Relaxed point defects in Hg2CdZnS4 (I-42m)

Each is one defect in a periodic cell, named by the atoms that it adds and removes. Nearby atoms may have rearranged, and its site needn't be the most stable one. Unless it was free, the lattice is the bulk crystal's, which may come from another functional.

One interstitial N atom (Cd6Hg12NS24Zn6, charge -3), relaxed in r2SCAN:
49
Lattice="2.891 -8.6731 -5.7564 2.891 8.6731 -5.7564 8.6731 -2.891 5.7564" pbc="T T T"
Hg 5.813 -2.853 -8.797
S 7.124 -4.372 -7.177
S 4.527 4.458 -7.212
S 4.495 -1.384 -7.092
S 10.281 -1.265 -7.145
S 7.152 1.377 -7.084
Zn 5.612 -5.665 -5.918
Cd 8.662 -2.788 -5.882
Cd 2.983 2.899 -5.9
Zn 5.802 0.018 -5.763
Cd 2.999 -2.786 -5.574
Zn 11.56 -0.005 -5.573
S 6.803 -7.102 -4.662
S 10.2 -4.196 -4.551
S 4.398 1.343 -4.471
S 7.157 4.501 -4.483
S 4.481 7.23 -4.503
S 7.127 -1.363 -4.433
S 4.552 -4.327 -4.338
S 12.949 -1.437 -4.327
S 10.14 1.36 -4.315
Hg 2.969 -5.779 -3.003
Hg 5.771 2.975 -3.024
Hg 5.887 -8.58 -2.909
Hg 8.792 -6.081 -2.886
Hg 11.554 -3.033 -2.857
Hg 8.625 -0.046 -2.8
Hg 2.903 0.101 -2.769
Hg 11.475 2.984 -2.802
Hg 5.911 -2.872 -2.697
S 7.459 -4.484 -1.494
S 7.228 1.581 -1.528
S 1.339 1.68 -1.527
S 10.046 -1.589 -1.343
S 4.331 -1.43 -1.34
S 9.974 4.186 -1.217
S 10.112 -7.28 -0.785
Zn 8.743 -3.103 -0.08
Zn 2.929 -2.825 -0.081
Cd 5.812 -5.759 0.007
Cd 5.871 0.13 0.222
Zn 8.183 2.422 0.489
S 7.214 -1.919 1.063
S 10.254 1.555 1.174
S 10.081 -4.206 1.455
N 7.098 1.279 1.673
Hg 8.408 0.062 2.822
Hg 5.989 -2.935 2.95
Cd 8.656 -2.863 5.657

One interstitial N atom (Cd6Hg12NS24Zn6, charge -1), loosely relaxed in r2SCAN:
49
Lattice="2.891 -8.6731 -5.7564 2.891 8.6731 -5.7564 8.6731 -2.891 5.7564" pbc="T T T"
Cd 5.776 -0.018 -11.402
Hg 5.791 2.916 -8.577
Hg 6.01 -2.968 -8.474
Hg 8.704 -0.022 -8.51
S 4.41 -1.409 -7.18
S 7.269 -4.645 -7.093
S 4.477 4.532 -7.087
S 10.268 -1.401 -7.048
S 7.126 1.361 -7.031
Cd 8.778 -3.061 -5.824
Cd 2.888 -2.88 -5.753
Zn 5.72 -0.065 -5.825
Zn 5.812 -5.79 -5.681
S 7.026 -1.606 -4.636
S 4.161 1.222 -4.642
S 10.259 1.34 -4.488
S 7.105 4.469 -4.465
S 4.425 -4.415 -4.389
S 7.116 -7.145 -4.295
S 12.931 -1.334 -4.342
S 4.474 7.151 -4.339
S 10.234 -4.323 -4.2
Hg 8.42 -0.167 -3.178
Hg 5.643 2.536 -3.17
Hg 8.663 -5.775 -2.818
Hg 5.726 -2.887 -2.788
Hg 2.815 -0.066 -2.815
Hg 11.392 2.852 -2.813
Hg 8.643 5.547 -2.777
Hg 11.506 -2.711 -2.702
S 7.713 1.894 -2.022
S 10.096 -7.339 -1.364
S 7.325 -4.209 -1.296
S 4.383 -1.355 -1.27
S 9.867 -1.401 -1.325
S 1.551 1.492 -1.226
S 10.024 4.184 -1.116
N 7.443 1.614 -0.44
Cd 11.489 0.139 -0.111
Zn 8.754 -8.662 -0.009
Cd 5.797 -5.749 0.042
Zn 2.98 -2.754 -0.003
Zn 8.687 -2.867 0.072
Cd 5.988 0.154 0.166
Zn 8.669 2.831 0.424
S 9.989 -4.302 1.385
S 7.295 -1.642 1.482
S 10.183 1.505 1.558
Hg 8.735 -0.109 2.881

One interstitial N atom (Cd6Hg12NS24Zn6, charge +1, atomic moments summing to 1.3 μB), loosely relaxed in r2SCAN:
49
Lattice="2.891 -8.6731 -5.7564 2.891 8.6731 -5.7564 8.6731 -2.891 5.7564" pbc="T T T"
Hg 5.776 -2.837 -8.586
S 6.977 1.191 -7.912
S 7.136 -4.38 -7.073
S 10.183 -1.37 -7.121
S 4.397 4.378 -7.093
S 4.522 -1.239 -7.043
N 7.109 1.321 -6.359
Zn 5.78 -5.771 -5.789
Cd 8.672 -2.888 -5.725
Cd 8.656 2.859 -5.571
Zn 5.787 0.002 -5.462
S 7.231 -7.075 -4.494
S 4.466 -4.343 -4.48
S 12.842 -1.381 -4.511
S 4.4 7.08 -4.499
S 10.237 -4.385 -4.386
S 10.233 1.299 -4.392
S 7.093 4.427 -4.382
S 7.168 -1.414 -4.3
S 4.379 1.385 -4.3
Hg 6.174 -8.966 -3.287
Hg 2.572 -5.405 -3.276
Hg 8.712 -5.727 -2.855
Hg 11.521 2.904 -2.865
Hg 5.786 -2.942 -2.773
Hg 11.593 -2.866 -2.824
Hg 2.829 -0.039 -2.843
Hg 8.723 -0.035 -2.82
Hg 5.766 2.904 -2.795
S 10.061 -7.288 -1.347
S 7.271 -4.338 -1.267
S 10.027 -1.58 -1.281
S 4.242 -1.535 -1.324
S 1.524 1.56 -1.34
S 7.376 1.56 -1.347
S 10.023 4.246 -1.328
Zn 8.651 -8.643 -0.09
Cd 11.598 -5.686 -0.076
Zn 2.9 -2.94 -0.05
Cd 5.849 0.002 -0.07
Zn 8.643 -2.934 0.029
Cd 11.535 -0.029 0.048
Zn 8.679 2.905 0.044
S 7.311 -1.537 1.343
S 10.019 -4.282 1.352
S 10.06 1.571 1.369
Hg 8.674 0.022 2.846
Hg 5.812 -2.927 2.863
Cd 8.679 -2.877 5.717

One interstitial N atom (Cd6Hg12NS24Zn6, charge +3), loosely relaxed in r2SCAN:
49
Lattice="2.891 -8.6731 -5.7564 2.891 8.6731 -5.7564 8.6731 -2.891 5.7564" pbc="T T T"
Hg 6.119 -2.643 -8.247
S 4.511 4.528 -7.191
S 7.215 -4.478 -7.077
S 4.348 -1.323 -7.075
S 10.171 -1.313 -7.12
S 7.134 1.342 -7.114
Cd 2.91 -8.636 -5.773
Zn 5.797 0.021 -5.772
Zn 11.518 0.007 -5.757
Cd 3.244 2.947 -5.819
Zn 5.789 -5.75 -5.724
Cd 8.705 -2.874 -5.717
S 4.439 -4.381 -4.459
S 7.095 -1.4 -4.468
S 7.194 4.479 -4.492
S 7.117 -7.127 -4.419
S 10.228 -4.468 -4.446
S 12.977 -1.255 -4.449
S 4.447 1.314 -4.417
S 10.172 1.337 -4.43
S 4.355 7.109 -4.415
Hg 11.954 -3.145 -3.275
Hg 8.59 -5.722 -2.959
Hg 2.902 -0.067 -2.977
Hg 8.526 0.051 -3.01
Hg 5.78 2.937 -3.023
Hg 5.746 -8.636 -2.949
Hg 3.02 -5.74 -2.878
Hg 5.705 -2.817 -2.88
Hg 11.487 2.831 -2.912
Hg 8.351 5.478 -2.553
Hg 11.524 -8.696 -2.282
S 7.221 1.583 -1.454
S 7.257 -4.234 -1.407
S 9.894 -7.202 -1.316
S 4.218 -1.497 -1.338
S 1.671 1.456 -1.318
S 10.065 4.208 -1.289
S 9.722 -1.148 -0.943
Cd 5.803 -5.81 -0.052
Cd 5.702 0.084 -0.087
Zn 8.602 2.823 -0.098
Cd 11.516 -5.795 0.039
Zn 8.623 -3.114 -0.012
Zn 2.892 -2.836 0
N 8.891 -0.276 0.268
S 9.691 1.029 1.042
S 7.682 -1.163 1.12
S 9.989 -4.28 1.361

One interstitial N atom (Cd6Hg12NS24Zn6, charge +5), loosely relaxed in r2SCAN:
49
Lattice="2.891 -8.6731 -5.7564 2.891 8.6731 -5.7564 8.6731 -2.891 5.7564" pbc="T T T"
Cd 5.8 -0.002 -11.455
Hg 6.124 -2.591 -8.177
S 10.13 -1.221 -7.082
S 7.096 1.426 -7.099
S 4.381 4.421 -7.069
S 7.246 -4.466 -6.987
S 4.373 -1.305 -7.028
Zn 5.801 0.077 -5.762
Zn 5.771 -5.779 -5.706
Cd 8.716 -2.793 -5.663
Zn 11.533 0.056 -5.726
Zn 5.723 5.77 -5.744
S 4.386 -4.402 -4.478
S 12.978 -1.257 -4.477
S 7.192 4.468 -4.451
S 7.126 -7.109 -4.374
S 10.263 -4.403 -4.436
S 7.061 -1.335 -4.407
S 4.398 1.342 -4.399
S 10.167 1.382 -4.394
S 4.379 7.089 -4.374
Hg 5.432 3.212 -3.209
Hg 11.833 -2.931 -3.061
Hg 8.825 -0.227 -3.059
Hg 8.611 -5.623 -2.985
Hg 2.867 -0.117 -3.039
Hg 5.663 -8.573 -2.903
Hg 2.914 -5.699 -2.882
Hg 5.78 -2.951 -2.938
Hg 11.599 2.799 -2.903
Hg 8.263 5.607 -2.539
Hg 11.56 -8.704 -1.989
S 4.114 -1.673 -1.463
S 10.132 -1.649 -1.504
S 7.279 -4.215 -1.355
S 10.112 4.33 -1.439
S 9.872 -7.17 -1.349
S 1.709 1.388 -1.297
S 7.57 1.157 -0.866
Zn 8.794 -2.946 -0.213
Cd 11.634 -0.165 -0.191
Cd 5.803 -5.799 -0.035
Cd 11.493 -5.734 0.04
Cd 5.314 -0.126 -0.042
Zn 8.826 3.166 -0.025
N 8.268 0.433 0.478
S 7.662 -1.011 1.086
S 9.633 1.179 1.138
S 9.896 -4.228 1.323

One interstitial N atom (Cd6Hg12NS24Zn6, charge -2, atomic moments summing to 0.7 μB), loosely relaxed in r2SCAN:
49
Lattice="2.891 -8.6731 -5.7564 2.891 8.6731 -5.7564 8.6731 -2.891 5.7564" pbc="T T T"
Hg 5.824 -2.879 -8.767
S 10.283 -1.291 -7.182
S 7.127 -4.392 -7.147
S 4.505 -1.372 -7.104
S 7.147 1.371 -7.087
S 4.492 4.446 -7.147
Zn 5.603 -5.712 -5.919
Cd 8.656 -2.774 -5.889
Zn 5.793 0.028 -5.751
Cd 2.951 2.906 -5.815
Cd 3.006 -2.832 -5.671
Zn 11.605 -0.052 -5.673
S 6.801 -7.133 -4.641
S 10.229 -4.126 -4.536
S 7.169 4.451 -4.459
S 4.464 7.181 -4.484
S 4.521 -4.355 -4.361
S 12.982 -1.41 -4.359
S 7.148 -1.334 -4.433
S 4.406 1.343 -4.434
S 10.241 1.353 -4.386
Hg 8.672 -5.899 -2.969
Hg 5.837 -8.611 -2.902
Hg 2.941 -5.753 -2.948
Hg 8.711 -0.015 -2.863
Hg 5.773 2.938 -2.947
Hg 11.594 -2.952 -2.84
Hg 5.885 -2.852 -2.783
Hg 2.9 0.055 -2.775
Hg 11.506 2.995 -2.806
Hg 8.827 5.652 -2.808
S 7.28 1.534 -1.485
S 1.358 1.629 -1.522
S 7.428 -4.392 -1.44
S 10.056 -1.555 -1.328
S 4.335 -1.472 -1.321
S 9.986 4.144 -1.204
S 10.146 -7.337 -1.007
Cd 5.823 -5.794 -0.002
Zn 8.756 -3.033 -0.039
Zn 2.94 -2.854 -0.047
Cd 5.836 0.103 0.189
Zn 8.196 2.516 0.47
S 7.313 -1.804 1.223
S 10.142 1.481 1.319
S 10.105 -4.261 1.402
N 6.991 1.409 1.626
Hg 8.362 0.085 2.804
Cd 8.67 -2.888 5.662

One interstitial N atom (Cd6Hg12NS24Zn6, charge +4, atomic moments summing to 0.7 μB), relaxed in r2SCAN:
49
Lattice="2.891 -8.6731 -5.7564 2.891 8.6731 -5.7564 8.6731 -2.891 5.7564" pbc="T T T"
Hg 6.131 -2.619 -8.237
S 4.572 4.559 -7.229
S 7.214 -4.474 -7.056
S 4.343 -1.338 -7.053
S 10.174 -1.327 -7.122
S 7.14 1.329 -7.11
Cd 3.297 3.003 -5.872
Zn 5.803 0.01 -5.776
Zn 5.778 -5.775 -5.744
Cd 8.724 -2.875 -5.705
Zn 11.503 -0.023 -5.745
S 4.418 -4.391 -4.5
S 7.097 -1.409 -4.45
S 12.993 -1.266 -4.463
S 4.433 1.332 -4.451
S 7.235 4.476 -4.494
S 7.098 -7.15 -4.429
S 10.258 -4.473 -4.437
S 10.196 1.317 -4.393
S 4.382 7.089 -4.417
Hg 11.998 -3.15 -3.263
Hg 8.407 0.183 -3.06
Hg 5.687 3.036 -3.088
Hg 8.564 -5.696 -3.035
Hg 2.93 -0.094 -3.022
Hg 5.746 -8.653 -2.934
Hg 3.048 -5.767 -2.891
Hg 5.672 -2.85 -2.914
Hg 11.508 2.845 -2.904
Hg 8.363 5.463 -2.528
Hg 11.51 -8.646 -2.061
S 7.178 1.637 -1.468
S 7.217 -4.268 -1.44
S 4.238 -1.483 -1.358
S 1.669 1.438 -1.369
S 9.818 -7.17 -1.314
S 10.08 4.18 -1.266
S 9.732 -1.15 -0.907
Zn 8.553 -3.147 -0.051
Cd 5.686 0.129 -0.132
Zn 8.572 2.833 -0.124
Cd 5.816 -5.851 -0.041
Cd 11.472 -5.783 0.043
Zn 2.94 -2.829 0
Cd 0.046 0.013 -0.005
N 9.041 -0.413 0.451
S 7.679 -1.164 1.136
S 9.708 1.016 1.079
S 9.95 -4.242 1.344

One interstitial N atom (Cd16Hg32NS64Zn16, atomic moments summing to 0.7 μB), relaxed in r2SCAN:
129
Lattice="0 -11.5641 -11.5127 -11.5641 0 -11.5127 11.5641 0 -11.5127" pbc="T T T"
Hg -2.76 -11.551 -31.561
S 0.986 -10.629 -31.014
N 1.232 -10.339 -29.423
Cd -2.898 -8.72 -28.766
Zn -0.001 -5.83 -28.791
Cd 2.754 -8.881 -28.743
Zn -0.02 -11.54 -28.479
S 4.426 -10.286 -27.429
S 1.323 -7.198 -27.449
S -1.456 -10.196 -27.287
Hg -5.757 -8.672 -25.921
Hg 5.731 -8.698 -25.924
Hg 2.87 -5.865 -25.931
Hg -2.904 -5.793 -25.888
Hg -0.014 -2.926 -25.91
Hg -0.027 -8.651 -25.819
S 1.533 -10.058 -24.355
S 7.284 -10.062 -24.405
S -4.228 -10 -24.369
S 4.235 -7.348 -24.36
S 1.533 -4.301 -24.41
S -1.538 -7.272 -24.31
Zn 8.633 -8.706 -23.086
Zn 2.899 -2.964 -23.085
Zn -2.879 -8.663 -23
Zn 2.877 -8.699 -23.01
Cd -5.777 -5.792 -23.018
Cd 5.774 -5.823 -23.012
Cd 0.009 -5.745 -22.962
Zn -2.872 -2.884 -23.004
Cd 0.008 -0.033 -23.024
S 9.976 -10.053 -21.759
S -7.14 -9.917 -21.834
S 1.579 -1.591 -21.762
S -1.533 -10.045 -21.682
S 4.245 -10.05 -21.675
S 7.312 -7.361 -21.696
S -4.215 -7.284 -21.67
S 1.535 -7.33 -21.675
S 4.24 -4.285 -21.696
S -1.481 -4.171 -21.636
Hg -8.368 -11.548 -20.432
Hg -0.004 -8.683 -20.136
Hg 5.782 -8.698 -20.126
Hg -5.704 -8.604 -20.094
Hg -8.601 -5.775 -20.073
Hg 2.869 -5.783 -20.122
Hg 8.636 -5.823 -20.132
Hg -2.831 -5.718 -20.147
Hg -5.733 -2.864 -20.145
Hg 5.741 -2.915 -20.143
Hg 0.044 -2.71 -20.074
S -4.412 -10.234 -18.615
S 1.362 -10.217 -18.609
S 7.133 -10.241 -18.597
S -1.364 -7.152 -18.61
S 10.215 -7.207 -18.634
S 4.422 -7.148 -18.61
S -4.462 -4.481 -18.604
S 1.336 -4.413 -18.612
S 7.133 -4.429 -18.624
S 4.386 -1.332 -18.649
S -7.232 -7.281 -18.546
S -1.344 -1.352 -18.445
Cd -2.875 -8.705 -17.26
Cd 2.894 -8.683 -17.258
Zn -5.822 -5.864 -17.287
Zn 0 -5.796 -17.276
Zn 5.774 -5.783 -17.278
Cd -8.683 -2.921 -17.256
Cd 2.847 -2.862 -17.276
Cd 8.687 -2.918 -17.271
Zn -5.8 -0.027 -17.251
Cd -2.936 -2.952 -17.246
S 7.149 -7.129 -15.953
S -7.161 -4.491 -15.951
S 4.431 -4.394 -15.968
S 7.139 -1.389 -15.951
S -1.339 -10.238 -15.937
S 4.426 -10.218 -15.924
S -4.443 -7.187 -15.945
S 1.357 -7.144 -15.934
S -1.374 -4.473 -15.921
S 10.207 -4.469 -15.948
S -4.463 -1.404 -15.915
S 1.361 -1.426 -15.799
Hg -0.002 -8.682 -14.395
Hg -2.927 -5.82 -14.397
Hg 2.903 -5.749 -14.436
Hg -5.814 -2.978 -14.404
Hg 5.788 -2.91 -14.379
Hg -8.676 -0.018 -14.386
Hg 8.663 -0.019 -14.406
Hg -0.046 -2.968 -14.341
Hg -2.964 -0.094 -14.324
Hg 2.936 -0.062 -14.309
S 1.538 -10.041 -12.855
S -1.543 -7.335 -12.867
S 4.275 -7.282 -12.911
S -7.308 -1.568 -12.875
S 10.032 -1.55 -12.872
S -4.263 -4.287 -12.848
S 1.569 -4.254 -12.849
S 7.33 -4.245 -12.833
S -1.547 -1.574 -12.815
S 4.298 -1.571 -12.79
Zn 2.92 -8.655 -11.588
Cd -0.016 -5.761 -11.565
Cd -5.718 -0.047 -11.583
Zn -2.912 -2.932 -11.492
Zn 2.908 -2.916 -11.468
Cd -0.002 -0.026 -11.495
Cd 5.825 -0.014 -11.453
S 1.634 -7.214 -10.272
S -1.55 -4.291 -10.167
S -4.256 -1.566 -10.166
S 1.536 -1.557 -10.16
S 4.275 -4.262 -10.137
S 7.389 -1.512 -10.119
Hg -0.074 -8.419 -8.921
Hg -0.008 -2.927 -8.643
Hg -2.882 -0.027 -8.642
Hg 2.899 -0.02 -8.613
S 1.346 -4.456 -7.094
S -1.35 -1.382 -7.106
S 4.422 -1.389 -7.085
Zn -5.769 -0.026 -5.772
Zn 0.017 -0.027 -5.773
S 1.357 -1.379 -4.418

One interstitial Co atom (Cd6CoHg12S24Zn6, charge +3, atomic moments summing to 3.5 μB), relaxed in r2SCAN:
49
Lattice="2.891 -8.6731 -5.7564 2.891 8.6731 -5.7564 8.6731 -2.891 5.7564" pbc="T T T"
Hg 5.992 -2.725 -8.407
S 7.19 -4.473 -7.074
S 4.357 -1.342 -7.088
S 10.158 -1.268 -7.119
S 7.122 1.372 -7.107
S 4.461 4.46 -7.124
Cd 8.69 -2.844 -5.768
Zn 5.787 0.018 -5.804
Cd 3.071 2.875 -5.81
Zn 5.753 -5.763 -5.737
S 4.41 -4.39 -4.457
S 7.047 -1.418 -4.465
S 7.197 4.447 -4.451
S 7.089 -7.093 -4.39
S 10.174 -4.418 -4.439
S 12.941 -1.27 -4.44
S 4.422 1.286 -4.41
S 10.248 1.421 -4.437
S 4.373 7.114 -4.44
Hg 11.82 -3.049 -3.152
Hg 8.632 0.009 -3.242
Hg 5.59 3.054 -3.119
Hg 5.695 -8.634 -2.937
Hg 2.948 -5.737 -2.885
Hg 8.624 -5.737 -2.903
Hg 5.735 -2.934 -2.858
Hg 2.865 -0.069 -2.901
Hg 8.432 5.642 -2.645
S 7.307 -4.22 -1.356
S 4.211 -1.559 -1.358
S 9.961 -7.247 -1.346
S 9.927 -1.397 -1.319
S 7.387 1.423 -1.305
S 1.599 1.501 -1.335
S 10.058 4.264 -1.339
Cd 5.804 -5.79 -0.063
Cd 11.559 -11.516 -0.003
Zn 8.656 -8.646 -0.019
Cd 11.505 -5.778 0.026
Zn 2.888 -2.882 0.004
Zn 8.653 -2.936 -0.012
Cd 5.567 0.031 -0.013
Co 8.663 0 -0.02
Zn 8.67 2.967 -0.018
S 9.994 -4.227 1.329
S 7.376 -1.381 1.274
S 9.945 1.404 1.259
Hg 8.702 -5.768 2.891
Hg 8.655 -0.002 3.193

One interstitial Co atom (Cd6CoHg12S24Zn6, charge +1, atomic moments summing to 1.9 μB), loosely relaxed in r2SCAN:
49
Lattice="2.891 -8.6731 -5.7564 2.891 8.6731 -5.7564 8.6731 -2.891 5.7564" pbc="T T T"
Cd 5.795 0.008 -11.487
Hg 8.564 0.008 -8.636
Hg 5.802 -2.84 -8.523
S 7.159 -4.433 -7.066
S 4.391 -1.322 -7.098
S 10.17 -1.284 -7.091
S 7.114 1.388 -7.082
S 4.453 4.436 -7.112
Zn 5.788 0 -5.769
Cd 2.972 2.878 -5.784
Zn 5.784 5.776 -5.751
Zn 5.769 -5.755 -5.73
Cd 8.681 -2.855 -5.747
Cd 2.889 -2.849 -5.728
Zn 11.551 0.019 -5.732
S 7.075 -7.121 -4.376
S 4.424 -4.391 -4.425
S 10.219 -4.39 -4.428
S 7.115 -1.36 -4.42
S 12.927 -1.335 -4.431
S 4.441 1.332 -4.399
S 10.208 1.378 -4.407
S 7.167 4.421 -4.42
S 4.4 7.098 -4.411
Hg 8.611 0.057 -2.956
Hg 2.902 -5.761 -2.91
Hg 8.696 -5.785 -2.948
Hg 5.795 -2.901 -2.856
Hg 11.545 -2.828 -2.89
Hg 2.863 -0.02 -2.914
Hg 11.58 2.876 -2.873
Hg 5.7 2.964 -2.94
Hg 8.526 5.761 -2.76
S 7.335 -4.268 -1.382
S 4.204 -1.554 -1.372
S 10.011 -1.492 -1.35
S 10.072 4.315 -1.389
S 9.983 -7.248 -1.292
S 1.575 1.521 -1.317
S 7.36 1.513 -1.245
Zn 8.681 -2.924 -0.056
Cd 5.811 -5.777 -0.029
Cd 5.593 0.012 -0.002
Zn 8.72 3.032 -0.024
Co 8.381 0.188 0.533
S 10.001 -4.234 1.337
S 7.249 -1.599 1.272
S 10.071 1.584 1.252
Hg 8.631 -0.014 3.137

One interstitial Co atom (Cd6CoHg12S24Zn6, charge -1), loosely relaxed in r2SCAN:
49
Lattice="2.891 -8.6731 -5.7564 2.891 8.6731 -5.7564 8.6731 -2.891 5.7564" pbc="T T T"
Cd 5.715 -0.065 -11.362
Hg 8.525 0.046 -8.655
Hg 5.5 -3.08 -8.571
S 7.083 -4.417 -7.079
S 4.358 -1.324 -7.062
S 10.142 -1.265 -7.06
S 4.43 4.435 -7.103
S 7.097 1.422 -7.023
Cd 8.562 -2.789 -5.748
Zn 5.72 0.046 -5.737
Zn 11.528 0.044 -5.685
Zn 5.737 5.785 -5.693
Zn 5.794 -5.681 -5.584
S 10.095 -4.355 -4.467
S 6.994 -1.352 -4.363
S 4.381 1.435 -4.382
S 10.165 1.397 -4.359
S 7.204 4.507 -4.386
S 4.424 -4.299 -4.341
S 12.863 -1.372 -4.329
S 4.337 7.032 -4.292
S 7.108 -7.021 -4.215
Hg 9.663 -6.787 -3.397
Hg 2.922 -5.77 -2.949
Hg 11.431 -2.93 -2.868
Hg 2.874 -0.034 -2.949
Hg 8.568 0.021 -2.947
Hg 5.834 2.992 -2.888
Hg 11.541 2.889 -2.804
Hg 5.922 -3.059 -2.61
S 7.542 -4.5 -1.482
S 10.022 4.537 -1.547
S 4.153 -1.618 -1.418
S 9.961 -1.487 -1.352
S 7.33 1.534 -1.245
S 10.241 -7.492 -1.063
S 1.764 1.313 -0.979
Cd 5.336 0.204 -0.151
Zn 8.609 3.321 -0.225
Zn 8.565 -2.946 -0.149
Cd 5.851 -5.682 -0.037
Cd 11.53 0.024 -0.048
Cd 11.478 -5.671 0.094
S 7.102 -1.414 0.826
Co 8.319 0.411 0.904
S 9.979 1.81 0.947
S 9.891 -4.148 1.365
Hg 5.832 -2.397 2.736
Hg 9.19 -0.475 2.97

One interstitial Co atom (Cd6CoHg12S24Zn6, atomic moments summing to 1.1 μB), loosely relaxed in r2SCAN:
49
Lattice="2.891 -8.6731 -5.7564 2.891 8.6731 -5.7564 8.6731 -2.891 5.7564" pbc="T T T"
Cd 5.743 -0.102 -11.412
Hg 5.619 -3.056 -8.554
Hg 8.527 -0.022 -8.63
S 7.151 -4.455 -7.079
S 4.41 -1.348 -7.088
S 10.168 -1.284 -7.066
S 7.107 1.396 -7.064
S 4.459 4.425 -7.148
Cd 8.632 -2.842 -5.754
Zn 5.775 0.007 -5.752
Cd 2.95 2.86 -5.842
Cd 2.888 -2.802 -5.659
Zn 11.519 0.041 -5.688
Zn 5.757 5.776 -5.745
Zn 5.831 -5.741 -5.649
S 4.455 -4.361 -4.402
S 10.187 -4.378 -4.443
S 7.077 -1.366 -4.397
S 12.91 -1.351 -4.41
S 4.424 1.373 -4.406
S 10.163 1.391 -4.371
S 7.182 4.48 -4.408
S 7.112 -7.134 -4.308
S 4.369 7.027 -4.34
Hg 2.935 -5.767 -2.954
Hg 8.919 -5.991 -2.936
Hg 11.567 -2.879 -2.883
Hg 8.625 -0.006 -2.92
Hg 2.789 0.064 -2.949
Hg 5.82 2.934 -2.925
Hg 11.546 2.891 -2.824
Hg 5.817 -2.915 -2.727
S 7.389 -4.388 -1.454
S 10.003 4.43 -1.491
S 4.122 -1.554 -1.431
S 10.013 -1.532 -1.37
S 7.338 1.514 -1.272
S 10.06 -7.302 -1.159
S 1.661 1.397 -1.079
Zn 8.638 -2.963 -0.129
Cd 5.514 0.081 -0.118
Zn 8.66 3.129 -0.144
Cd 5.798 -5.737 -0.013
Co 8.389 0.352 0.843
S 7.168 -1.534 0.943
S 10.114 1.72 0.996
S 9.94 -4.197 1.344
Hg 5.785 -2.582 2.793
Hg 8.846 -0.149 3.204

One interstitial Co atom (Cd6CoHg12S24Zn6, charge +2, atomic moments summing to 2.7 μB), relaxed in r2SCAN:
49
Lattice="2.891 -8.6731 -5.7564 2.891 8.6731 -5.7564 8.6731 -2.891 5.7564" pbc="T T T"
Hg 8.598 0.013 -8.667
Hg 5.918 -2.81 -8.482
S 7.184 -4.473 -7.076
S 4.382 -1.361 -7.087
S 10.181 -1.29 -7.109
S 7.128 1.36 -7.095
S 4.463 4.44 -7.105
Cd 8.694 -2.862 -5.774
Zn 5.796 -0.005 -5.786
Cd 3.053 2.865 -5.772
Cd 2.898 -8.639 -5.742
Zn 5.775 -5.779 -5.73
Zn 5.786 5.782 -5.746
S 7.084 -1.415 -4.457
S 7.103 -7.118 -4.38
S 4.43 -4.405 -4.442
S 10.181 -4.412 -4.417
S 12.944 -1.291 -4.421
S 4.444 1.281 -4.391
S 10.246 1.396 -4.429
S 7.193 4.434 -4.434
S 4.388 7.105 -4.423
Hg 11.763 -3.007 -3.068
Hg 8.661 -0.018 -3.138
Hg 5.664 2.992 -3.039
Hg 8.646 -5.768 -2.888
Hg 2.948 -5.744 -2.877
Hg 5.765 -2.925 -2.86
Hg 2.868 -0.067 -2.886
Hg 11.581 2.884 -2.849
Hg 8.525 5.708 -2.726
S 7.315 -4.245 -1.351
S 9.989 -7.272 -1.33
S 4.229 -1.566 -1.349
S 9.977 -1.461 -1.308
S 1.595 1.5 -1.318
S 7.376 1.462 -1.304
S 10.062 4.276 -1.338
Zn 8.669 -8.656 -0.007
Cd 5.806 -5.799 -0.04
Cd 11.531 -5.788 0.026
Zn 8.669 -2.959 -0.001
Cd 5.619 0.014 -0.001
Co 8.674 -0.008 -0.003
Zn 8.678 2.974 -0.006
S 10.011 -4.258 1.348
S 7.358 -1.456 1.302
S 9.988 1.461 1.295
Hg 8.675 -0.008 3.121

One interstitial Co atom (Cd6CoHg12S24Zn6, charge +4, atomic moments summing to 2.7 μB), loosely relaxed in r2SCAN:
49
Lattice="2.891 -8.6731 -5.7564 2.891 8.6731 -5.7564 8.6731 -2.891 5.7564" pbc="T T T"
Hg 6.016 -2.724 -8.372
S 7.207 -4.487 -7.063
S 4.354 -1.359 -7.082
S 10.17 -1.281 -7.109
S 7.136 1.349 -7.097
S 4.463 4.446 -7.102
Cd 8.696 -2.847 -5.76
Zn 5.78 0.006 -5.806
Cd 3.049 2.866 -5.8
Cd 2.899 -8.642 -5.734
Zn 5.786 -5.787 -5.733
Zn 5.782 5.782 -5.733
S 7.027 -1.44 -4.459
S 7.132 -7.103 -4.381
S 4.433 -4.427 -4.433
S 10.186 -4.426 -4.442
S 12.954 -1.274 -4.426
S 4.415 1.277 -4.416
S 10.282 1.426 -4.424
S 7.2 4.43 -4.437
S 4.39 7.103 -4.411
Hg 8.639 0.001 -3.318
Hg 11.85 -3.08 -3.164
Hg 5.563 3.051 -3.129
Hg 5.732 -8.631 -2.942
Hg 2.95 -5.745 -2.857
Hg 8.665 -5.746 -2.894
Hg 2.892 -0.08 -2.896
Hg 5.739 -2.95 -2.836
Hg 8.425 5.614 -2.631
S 7.327 -4.235 -1.353
S 9.985 -7.259 -1.326
S 4.222 -1.576 -1.341
S 9.891 -1.361 -1.294
S 7.403 1.383 -1.299
S 1.625 1.468 -1.313
S 10.059 4.258 -1.318
Cd 5.818 -5.801 -0.05
Zn 8.669 -8.656 -0.015
Zn 8.672 -2.958 -0.005
Cd 5.604 -0.004 0.006
Co 8.659 0.014 0.007
Zn 8.673 2.941 -0.015
Cd 11.53 -5.798 0.056
S 7.405 -1.387 1.296
S 9.953 1.399 1.285
S 10.01 -4.24 1.35
Hg 8.715 -5.758 2.924
Hg 8.695 -0.016 3.241
